Relaxed surfaces of PoW2O8 (Fd-3m)

Miller indices refer to the conventional cell with roughly a = 17.4 Å. A slab's termination, or an adsorbate's site, needn't be the most stable one. Unless it was free, the lattice is the bulk crystal's, which may come from another functional.

A (100) slab (64 O, 8 Po and 16 W atoms), relaxed in r2SCAN with the first 48 atoms held:
88
Lattice="12.1794 0 0 0 12.1794 0 0 0 31.8629" pbc="T T F"
O 0.014 6.09 11.575
O 6.076 6.09 11.575
O 3.045 3.059 11.676
O 3.045 9.121 11.676
O 9.135 2.18 13.167
O 9.135 9.999 13.167
W 3.045 3.566 13.41
W 3.045 8.613 13.41
O 1.565 4.538 13.769
O 4.525 4.538 13.769
O 7.655 4.538 13.788
O 10.614 4.538 13.788
Po 0 6.09 13.778
Po 6.09 6.09 13.778
O 1.565 7.641 13.769
O 4.525 7.641 13.769
O 7.655 7.641 13.788
O 10.614 7.641 13.788
W 9.135 3.566 14.147
W 9.135 8.613 14.147
O 3.045 2.18 14.39
O 3.045 9.999 14.39
O 9.135 3.059 15.881
O 9.135 9.121 15.881
O 6.103 6.09 15.982
O 12.166 6.09 15.982
O 0.865 0 17.473
O 5.225 0 17.473
W 6.611 6.09 17.716
W 11.658 6.09 17.716
O 7.583 1.48 18.094
O 10.686 1.48 18.094
Po 9.135 3.045 18.084
O 7.583 4.61 18.075
O 10.686 4.61 18.075
O 7.583 7.569 18.075
O 10.686 7.569 18.075
Po 9.135 9.135 18.084
O 7.583 10.7 18.094
O 10.686 10.7 18.094
W 6.611 0 18.453
W 11.658 0 18.453
O 0.865 6.09 18.696
O 5.225 6.09 18.696
O 6.103 0 20.187
O 12.166 0 20.187
O 9.135 3.031 20.288
O 9.135 9.148 20.288
O 1.416 0 7.624
O 4.674 0 7.624
O 6.747 6.09 8.788
O 11.522 6.09 8.788
W 0.838 0 9.242
W 5.252 0 9.242
O 6.958 0 9.227
O 11.311 0 9.227
Po 3.045 2.877 9.62
O 1.615 4.59 9.647
O 4.475 4.59 9.647
O 1.615 7.589 9.647
O 4.475 7.589 9.647
Po 3.045 9.302 9.62
W 0.643 6.09 9.884
W 5.447 6.09 9.884
O 1.497 1.541 10.067
O 4.593 1.541 10.067
O 1.497 10.639 10.067
O 4.593 10.639 10.067
O 1.504 1.548 21.796
O 4.586 1.548 21.796
O 1.504 10.631 21.796
O 4.586 10.631 21.796
W 9.135 2.402 21.979
W 9.135 9.777 21.979
Po 0.168 0 22.243
Po 5.922 0 22.243
O 7.635 1.43 22.216
O 10.634 1.43 22.216
O 7.635 10.749 22.216
O 10.634 10.749 22.216
W 3.045 2.207 22.621
O 3.045 3.913 22.636
O 3.045 8.266 22.636
W 3.045 9.972 22.621
O 9.135 3.702 23.075
O 9.135 8.477 23.075
O 3.045 1.629 24.239
O 3.045 10.551 24.239
